Relaxed point defects in WSi2N4 (P63/mmc)

Each is one defect in a periodic cell, named by the atoms that it adds and removes. Nearby atoms may have rearranged, and its site needn't be the most stable one. Unless it was free, the lattice is the bulk crystal's, which may come from another functional.

C in place of one N atom (CN71Si36W18, charge +1), relaxed in r2SCAN+rVV10:
126
Lattice="8.6839 0 0 4.3419 7.5204 0 0 0 19.6829" pbc="T T T"
N 1.459 0.831 1.452
N 4.352 0.832 1.453
N 7.244 0.831 1.452
N 2.904 3.339 1.46
N 5.799 3.339 1.461
N 8.693 3.341 1.452
N 4.352 5.846 1.461
N 7.247 5.846 1.452
N 10.14 5.846 1.453
Si 2.902 1.664 1.936
Si 5.797 1.664 1.936
Si 8.691 1.666 1.926
Si 4.349 4.173 1.937
Si 7.246 4.174 1.936
Si 10.138 4.174 1.936
Si 5.799 6.68 1.936
Si 8.691 6.68 1.931
Si 11.584 6.68 1.936
N 2.906 1.651 3.68
N 5.784 1.652 3.68
N 8.687 1.661 3.666
N 4.345 4.168 3.682
N 7.246 4.181 3.68
N 10.129 4.181 3.68
N 5.806 6.674 3.68
N 8.688 6.676 3.681
N 11.569 6.673 3.68
W 1.439 2.49 4.921
W 4.341 2.485 4.919
W 7.236 2.494 4.92
W 5.788 5.001 4.919
W 8.684 5.004 4.922
W 11.571 5.004 4.919
W 4.342 7.505 4.92
W 7.24 7.507 4.922
W 10.124 7.505 4.922
C 8.689 1.663 6.135
N 2.901 1.658 6.16
N 5.79 1.658 6.16
N 4.345 4.169 6.155
N 7.241 4.174 6.158
N 10.133 4.174 6.16
N 5.797 6.675 6.158
N 8.688 6.676 6.161
N 11.577 6.676 6.159
Si 2.899 1.664 7.911
Si 5.802 1.663 7.91
Si 8.692 1.667 7.937
Si 4.35 4.173 7.903
Si 7.25 4.172 7.909
Si 10.135 4.172 7.911
Si 5.798 6.685 7.909
Si 8.692 6.68 7.912
Si 11.586 6.686 7.91
N 1.469 0.826 8.422
N 4.352 0.833 8.383
N 7.235 0.826 8.423
N 2.905 3.34 8.381
N 5.799 3.34 8.379
N 8.694 3.353 8.422
N 4.352 5.846 8.379
N 7.247 5.846 8.383
N 10.142 5.846 8.383
N 2.897 1.669 11.289
N 5.79 1.669 11.29
N 8.685 1.669 11.288
N 4.344 4.175 11.289
N 7.237 4.176 11.29
N 10.134 4.176 11.29
N 5.791 6.681 11.289
N 8.686 6.682 11.288
N 11.58 6.681 11.29
Si 1.451 0.835 11.772
Si 4.345 0.835 11.774
Si 7.24 0.835 11.772
Si 2.898 3.342 11.774
Si 5.793 3.342 11.774
Si 8.687 3.342 11.772
Si 4.346 5.848 11.774
Si 7.24 5.848 11.774
Si 10.135 5.848 11.774
N 1.454 0.838 13.511
N 4.349 0.838 13.512
N 7.244 0.838 13.512
N 2.902 3.345 13.513
N 5.796 3.345 13.513
N 8.691 3.345 13.512
N 4.349 5.852 13.513
N 7.244 5.852 13.512
N 10.138 5.852 13.512
W 0.009 0.005 14.761
W 2.904 0.005 14.762
W 5.799 0.005 14.762
W 1.457 2.511 14.761
W 4.351 2.511 14.762
W 7.246 2.511 14.761
W 2.904 5.018 14.762
W 5.799 5.018 14.762
W 8.693 5.018 14.762
N 1.454 0.839 16.011
N 4.349 0.838 16.012
N 7.244 0.838 16.011
N 2.902 3.345 16.011
N 5.796 3.345 16.011
N 8.691 3.345 16.011
N 4.349 5.852 16.011
N 7.244 5.852 16.012
N 10.138 5.852 16.012
Si 1.451 0.835 17.75
Si 4.346 0.835 17.75
Si 7.24 0.835 17.75
Si 2.898 3.342 17.749
Si 5.793 3.342 17.749
Si 8.688 3.342 17.749
Si 4.346 5.849 17.749
Si 7.24 5.849 17.75
Si 10.135 5.849 17.75
N 2.896 1.669 18.235
N 5.791 1.669 18.235
N 8.686 1.669 18.236
N 4.344 4.176 18.236
N 7.238 4.176 18.235
N 10.133 4.176 18.235
N 5.791 6.682 18.235
N 8.686 6.683 18.236
N 11.58 6.682 18.235

C in place of one N atom (CN151Si76W38, charge -1), loosely relaxed in r2SCAN+rVV10:
266
Lattice="10.1312 7.5204 0 -1.4473 12.5341 0 2.8946 0 19.6829" pbc="T T T"
N -0.002 3.343 1.432
N 2.891 3.34 1.438
N 1.444 5.85 1.432
N 4.338 5.846 1.435
N 7.232 5.846 1.432
N -0.002 8.357 1.435
N 2.892 8.354 1.434
N 5.785 8.352 1.432
N 8.679 8.353 1.431
N 1.448 10.861 1.432
N 4.342 10.86 1.435
N 7.236 10.86 1.438
N 0 13.367 1.431
N 2.895 13.366 1.432
N 5.789 13.367 1.436
N 8.682 13.371 1.433
N 4.339 15.874 1.436
N 7.234 15.876 1.436
N 8.682 18.383 1.437
Si 1.443 4.177 1.937
Si 4.338 4.175 1.934
Si -0.002 6.685 1.933
Si 2.891 6.683 1.932
Si 5.785 6.682 1.933
Si 8.679 6.683 1.936
Si 1.446 9.191 1.933
Si 4.34 9.188 1.933
Si 7.234 9.187 1.937
Si 10.129 9.19 1.931
Si 0 11.697 1.936
Si 2.894 11.696 1.933
Si 5.789 11.695 1.934
Si 8.683 11.698 1.938
Si 1.446 14.201 1.938
Si 4.34 14.202 1.933
Si 7.235 14.204 1.933
Si 5.786 16.711 1.933
Si 8.681 16.713 1.934
N 1.441 4.192 3.662
N 4.339 4.177 3.664
N -0.002 6.689 3.663
N 2.891 6.685 3.663
N 5.783 6.682 3.663
N 8.668 6.681 3.661
N 1.447 9.192 3.663
N 4.34 9.189 3.663
N 7.224 9.178 3.662
N 10.13 9.19 3.653
N 0.014 11.694 3.661
N 2.898 11.696 3.664
N 5.789 11.697 3.663
N 8.688 11.714 3.663
N 1.457 14.192 3.663
N 4.342 14.203 3.663
N 7.236 14.207 3.663
N 5.786 16.711 3.663
N 8.682 16.713 3.663
W 1.445 2.507 4.916
W 2.89 5.013 4.919
W 5.784 5.011 4.919
W 1.445 7.522 4.92
W 4.336 7.519 4.92
W 7.231 7.515 4.922
W 10.13 7.519 4.917
W -0.001 10.028 4.919
W 2.895 10.025 4.92
W 5.788 10.026 4.92
W 8.68 10.026 4.916
W 1.449 12.53 4.922
W 4.344 12.532 4.919
W 7.235 12.534 4.919
W 10.133 12.539 4.923
W 2.893 15.039 4.919
W 5.787 15.04 4.919
W 8.682 15.046 4.919
W 7.233 17.549 4.919
N 2.899 1.667 6.177
N 1.446 4.182 6.178
N 4.339 4.177 6.174
N 2.892 6.685 6.175
N 5.782 6.681 6.175
N 8.677 6.682 6.178
N 1.447 9.191 6.175
N 4.34 9.189 6.175
N 7.23 9.187 6.177
C 10.13 9.191 6.161
N 0.004 11.695 6.179
N 2.899 11.695 6.176
N 5.789 11.698 6.174
N 8.684 11.704 6.177
N 4.343 14.203 6.174
N 7.235 14.208 6.174
N 10.129 14.211 6.176
N 5.786 16.71 6.174
N 8.682 16.713 6.174
Si 2.887 1.664 7.909
Si 1.437 4.173 7.91
Si 4.335 4.173 7.905
Si 2.89 6.683 7.907
Si 5.785 6.682 7.907
Si 8.68 6.692 7.909
Si 1.446 9.192 7.907
Si 4.341 9.188 7.906
Si 7.241 9.185 7.909
Si 10.129 9.19 7.935
Si -0.001 11.705 7.909
Si 2.895 11.696 7.908
Si 5.793 11.694 7.905
Si 8.69 11.694 7.908
Si 4.34 14.201 7.905
Si 7.237 14.205 7.905
Si 10.129 14.206 7.908
Si 5.785 16.712 7.905
Si 8.681 16.716 7.905
N 2.891 3.34 8.403
N 4.337 5.845 8.403
N 7.231 5.845 8.403
N 1.445 5.852 8.405
N 8.667 8.346 8.45
N 2.893 8.355 8.404
N 5.784 8.352 8.404
N 1.449 10.86 8.405
N 4.344 10.86 8.403
N 7.237 10.861 8.403
N 10.129 10.878 8.45
N 2.897 13.366 8.403
N 5.79 13.368 8.401
N 8.681 13.373 8.403
N 4.339 15.873 8.401
N 7.234 15.877 8.401
N 10.128 15.879 8.403
N 8.682 18.384 8.403
N 1.461 0.826 8.45
N 2.896 1.672 11.294
N 1.449 4.179 11.294
N 4.343 4.179 11.292
N 7.237 4.178 11.292
N 2.895 6.685 11.292
N 5.79 6.686 11.292
N 8.684 6.684 11.294
N 1.447 9.191 11.292
N 4.341 9.193 11.292
N 7.235 9.193 11.293
N 10.131 9.192 11.292
N 2.894 11.699 11.292
N 5.788 11.699 11.292
N 8.682 11.699 11.294
N 4.342 14.206 11.292
N 7.236 14.205 11.292
N 10.131 14.205 11.292
N 8.684 16.711 11.292
N 10.13 19.217 11.294
Si 2.895 3.343 11.775
Si 5.79 3.343 11.775
Si 1.448 5.849 11.775
Si 4.343 5.85 11.775
Si 7.237 5.85 11.774
Si 2.895 8.357 11.775
Si 5.789 8.357 11.774
Si 8.684 8.356 11.771
Si 11.579 8.356 11.771
Si 1.447 10.863 11.775
Si 4.341 10.864 11.775
Si 7.236 10.864 11.774
Si 10.131 10.863 11.771
Si 2.894 13.37 11.775
Si 5.789 13.37 11.775
Si 8.684 13.37 11.774
Si 7.236 15.876 11.775
Si 10.131 15.876 11.775
Si 8.684 18.383 11.775
N 2.895 3.343 13.511
N 5.789 3.342 13.511
N 1.447 5.849 13.51
N 4.342 5.849 13.51
N 7.236 5.848 13.51
N 2.894 8.356 13.51
N 5.788 8.356 13.51
N 8.683 8.356 13.509
N 11.578 8.355 13.509
N 1.446 10.862 13.511
N 4.341 10.863 13.51
N 7.235 10.863 13.51
N 10.13 10.863 13.509
N 2.894 13.37 13.511
N 5.788 13.37 13.51
N 8.683 13.369 13.51
N 7.236 15.876 13.51
N 10.131 15.875 13.51
N 8.683 18.381 13.511
W 4.342 2.507 14.764
W 2.895 5.014 14.764
W 5.789 5.013 14.763
W 8.684 5.012 14.763
W 1.447 7.52 14.763
W 4.342 7.52 14.763
W 7.236 7.52 14.762
W 10.131 7.519 14.763
W 2.895 10.027 14.763
W 5.788 10.027 14.763
W 8.683 10.027 14.762
W 11.579 10.027 14.762
W 1.448 12.533 14.763
W 4.342 12.533 14.764
W 7.236 12.534 14.763
W 10.131 12.534 14.763
W 5.789 15.04 14.763
W 8.684 15.04 14.763
W 10.131 17.546 14.764
N 2.894 3.342 16.016
N 5.789 3.342 16.017
N 4.342 5.849 16.017
N 7.236 5.849 16.016
N 10.131 5.848 16.016
N 2.894 8.356 16.016
N 5.789 8.356 16.016
N 8.683 8.356 16.014
N 11.578 8.356 16.015
N 1.446 10.862 16.016
N 4.341 10.863 16.017
N 7.236 10.863 16.016
N 10.13 10.862 16.014
N 2.894 13.37 16.017
N 5.788 13.37 16.017
N 8.683 13.369 16.016
N 11.578 13.369 16.016
N 7.236 15.876 16.017
N 10.131 15.875 16.017
Si 8.684 8.357 17.75
Si 10.132 10.863 17.75
Si 2.895 3.343 17.752
Si 5.789 3.343 17.752
Si 4.342 5.85 17.752
Si 7.237 5.85 17.751
Si 10.131 5.85 17.751
Si 2.895 8.357 17.751
Si 5.79 8.357 17.751
Si 11.579 8.357 17.751
Si 1.447 10.864 17.751
Si 4.342 10.864 17.752
Si 7.237 10.864 17.751
Si 2.895 13.37 17.752
Si 5.789 13.37 17.752
Si 8.684 13.37 17.751
Si 11.579 13.37 17.751
Si 7.237 15.877 17.751
Si 10.131 15.877 17.751
N 2.894 1.672 18.235
N 4.342 4.179 18.235
N 7.237 4.179 18.235
N 2.895 6.686 18.235
N 5.79 6.686 18.235
N 8.684 6.686 18.234
N 11.578 6.685 18.234
N 4.342 9.192 18.235
N 7.237 9.192 18.234
N 10.131 9.192 18.233
N 2.895 11.699 18.235
N 5.79 11.699 18.235
N 8.684 11.699 18.234
N 11.578 11.699 18.234
N 4.342 14.206 18.235
N 7.237 14.206 18.235
N 10.131 14.206 18.235
N 8.684 16.713 18.235
N 11.578 16.713 18.235

C in place of one N atom (CN151Si76W38, atomic moments summing to 0.9 μB), loosely relaxed in r2SCAN+rVV10:
266
Lattice="10.1312 7.5204 0 -1.4473 12.5341 0 2.8946 0 19.6829" pbc="T T T"
N -0.005 3.342 1.446
N 1.442 5.849 1.448
N 7.229 5.845 1.447
N 5.783 8.351 1.448
N 8.677 8.352 1.445
N 1.445 10.861 1.447
N -0.002 13.366 1.445
N 2.892 13.366 1.448
N 8.68 13.369 1.448
N 2.888 3.339 1.454
N 4.335 5.845 1.451
N -0.005 8.356 1.45
N 2.89 8.354 1.45
N 4.339 10.859 1.451
N 7.234 10.859 1.453
N 5.786 13.366 1.451
N 4.336 15.873 1.451
N 7.232 15.875 1.451
N 8.679 18.383 1.452
Si 1.44 4.176 1.942
Si 4.335 4.174 1.938
Si -0.005 6.684 1.937
Si 2.888 6.682 1.937
Si 5.783 6.681 1.937
Si 8.677 6.683 1.941
Si 1.443 9.191 1.936
Si 4.338 9.188 1.937
Si 7.232 9.186 1.941
Si 10.126 9.189 1.933
Si -0.002 11.697 1.941
Si 2.892 11.695 1.938
Si 5.787 11.694 1.938
Si 8.681 11.697 1.941
Si 1.443 14.2 1.942
Si 4.338 14.201 1.937
Si 7.233 14.203 1.937
Si 5.783 16.71 1.937
Si 8.679 16.713 1.938
N 1.44 4.194 3.674
N 4.336 4.175 3.673
N -0.004 6.691 3.674
N 2.887 6.686 3.673
N 5.779 6.679 3.674
N 8.663 6.678 3.673
N 1.447 9.193 3.673
N 4.338 9.187 3.674
N 7.22 9.177 3.673
N 10.126 9.189 3.662
N 0.013 11.692 3.673
N 2.898 11.694 3.674
N 5.789 11.696 3.673
N 8.683 11.714 3.674
N 1.457 14.193 3.674
N 4.342 14.2 3.673
N 7.235 14.208 3.673
N 5.782 16.709 3.673
N 8.679 16.714 3.673
W 1.441 2.503 4.922
W 2.891 5.016 4.924
W 5.779 5.008 4.923
W 1.443 7.525 4.924
W 4.334 7.516 4.924
W 7.225 7.514 4.925
W 10.126 7.517 4.922
W -0.002 10.025 4.924
W 2.895 10.024 4.924
W 5.784 10.024 4.924
W 8.679 10.025 4.922
W 1.45 12.529 4.925
W 4.346 12.529 4.923
W 7.233 12.536 4.923
W 10.126 12.54 4.926
W 2.896 15.037 4.923
W 5.786 15.039 4.923
W 8.68 15.047 4.923
W 7.229 17.545 4.924
N 2.9 1.667 6.174
N 1.444 4.186 6.175
N 4.336 4.175 6.172
N 2.888 6.687 6.173
N 5.778 6.679 6.174
N 8.672 6.679 6.176
N 1.447 9.193 6.174
N 4.338 9.187 6.173
N 7.225 9.185 6.176
C 10.127 9.19 6.154
N 0.004 11.693 6.176
N 2.899 11.694 6.173
N 5.789 11.696 6.173
N 8.68 11.706 6.176
N 4.343 14.201 6.172
N 7.234 14.209 6.172
N 10.127 14.213 6.174
N 5.781 16.709 6.172
N 8.679 16.714 6.173
Si 2.884 1.664 7.913
Si 1.436 4.173 7.913
Si 4.333 4.173 7.909
Si 2.888 6.682 7.91
Si 5.783 6.681 7.911
Si 8.678 6.69 7.914
Si 1.443 9.192 7.911
Si 4.338 9.188 7.91
Si 7.238 9.184 7.914
Si 10.127 9.19 7.938
Si -0.004 11.704 7.914
Si 2.892 11.696 7.911
Si 5.79 11.694 7.909
Si 8.686 11.693 7.914
Si 4.338 14.201 7.909
Si 7.234 14.204 7.909
Si 10.126 14.205 7.911
Si 5.783 16.711 7.909
Si 8.679 16.715 7.909
N 1.456 0.826 8.441
N 2.888 3.339 8.396
N 4.335 5.845 8.395
N 7.229 5.844 8.396
N 1.442 5.85 8.396
N 8.666 8.346 8.441
N 2.89 8.354 8.396
N 5.782 8.352 8.396
N 1.446 10.86 8.397
N 4.34 10.86 8.395
N 7.234 10.859 8.396
N 10.127 10.876 8.441
N 2.894 13.367 8.395
N 5.787 13.367 8.394
N 8.679 13.371 8.396
N 4.336 15.873 8.393
N 7.231 15.876 8.394
N 10.126 15.877 8.396
N 8.679 18.383 8.397
N 2.895 1.672 11.291
N 1.448 4.179 11.29
N 4.341 4.178 11.289
N 7.236 4.178 11.289
N 2.894 6.685 11.289
N 5.788 6.685 11.289
N 8.683 6.684 11.291
N 1.446 9.192 11.289
N 4.341 9.192 11.289
N 7.235 9.193 11.29
N 10.13 9.192 11.288
N 2.893 11.699 11.289
N 5.788 11.699 11.289
N 8.682 11.699 11.29
N 4.341 14.205 11.289
N 7.236 14.205 11.289
N 10.131 14.205 11.289
N 8.683 16.712 11.289
N 10.13 19.218 11.291
Si 2.894 3.343 11.779
Si 5.788 3.343 11.779
Si 1.447 5.849 11.779
Si 4.341 5.85 11.779
Si 7.236 5.849 11.779
Si 2.894 8.356 11.779
Si 5.788 8.357 11.778
Si 8.683 8.356 11.775
Si 11.578 8.356 11.776
Si 1.446 10.863 11.779
Si 4.341 10.863 11.779
Si 7.236 10.863 11.779
Si 10.131 10.863 11.775
Si 2.894 13.37 11.779
Si 5.788 13.37 11.779
Si 8.683 13.37 11.778
Si 7.236 15.877 11.779
Si 10.13 15.877 11.779
Si 8.683 18.383 11.779
N 2.894 3.342 13.513
N 5.787 3.341 13.513
N 1.446 5.848 13.513
N 4.34 5.848 13.513
N 7.234 5.848 13.513
N 2.893 8.355 13.513
N 5.787 8.355 13.513
N 8.682 8.355 13.511
N 11.577 8.355 13.511
N 1.446 10.861 13.513
N 4.34 10.862 13.513
N 7.234 10.862 13.513
N 10.13 10.862 13.511
N 2.893 13.369 13.513
N 5.787 13.369 13.513
N 8.682 13.369 13.513
N 7.235 15.875 13.513
N 10.13 15.875 13.513
N 8.682 18.381 13.513
W 4.34 2.505 14.767
W 2.893 5.012 14.767
W 5.787 5.012 14.767
W 8.682 5.012 14.767
W 1.446 7.519 14.767
W 4.34 7.519 14.767
W 7.235 7.519 14.766
W 10.13 7.518 14.766
W 2.893 10.026 14.767
W 5.787 10.026 14.767
W 8.682 10.026 14.765
W 11.577 10.026 14.766
W 1.446 12.532 14.767
W 4.34 12.533 14.767
W 7.235 12.533 14.767
W 10.13 12.532 14.766
W 5.788 15.039 14.767
W 8.682 15.039 14.767
W 10.13 17.546 14.767
N 2.893 3.341 16.021
N 5.788 3.342 16.021
N 4.34 5.849 16.021
N 7.235 5.848 16.02
N 10.129 5.848 16.021
N 2.893 8.355 16.021
N 5.788 8.355 16.02
N 8.682 8.355 16.02
N 11.577 8.355 16.02
N 1.446 10.862 16.021
N 4.34 10.862 16.021
N 7.235 10.862 16.02
N 10.129 10.862 16.019
N 2.893 13.369 16.021
N 5.787 13.369 16.021
N 8.682 13.369 16.02
N 11.577 13.369 16.021
N 7.235 15.875 16.021
N 10.13 15.875 16.021
Si 2.894 3.343 17.755
Si 5.789 3.343 17.755
Si 7.236 5.85 17.754
Si 10.13 5.85 17.754
Si 4.341 5.85 17.755
Si 2.894 8.357 17.754
Si 5.789 8.357 17.754
Si 8.683 8.357 17.753
Si 11.578 8.357 17.754
Si 1.447 10.864 17.754
Si 4.341 10.864 17.755
Si 7.236 10.864 17.754
Si 10.131 10.863 17.753
Si 2.894 13.37 17.755
Si 5.789 13.37 17.755
Si 8.683 13.37 17.754
Si 11.578 13.37 17.754
Si 7.236 15.877 17.754
Si 10.131 15.877 17.754
N 2.894 1.672 18.245
N 4.341 4.179 18.245
N 7.236 4.179 18.245
N 2.894 6.686 18.245
N 5.789 6.686 18.245
N 8.683 6.686 18.244
N 11.578 6.685 18.244
N 4.341 9.192 18.245
N 7.236 9.192 18.244
N 10.13 9.192 18.244
N 2.894 11.699 18.245
N 5.789 11.699 18.245
N 8.684 11.699 18.244
N 11.577 11.699 18.244
N 4.341 14.206 18.245
N 7.236 14.206 18.245
N 10.13 14.206 18.245
N 8.683 16.713 18.245
N 11.578 16.713 18.245
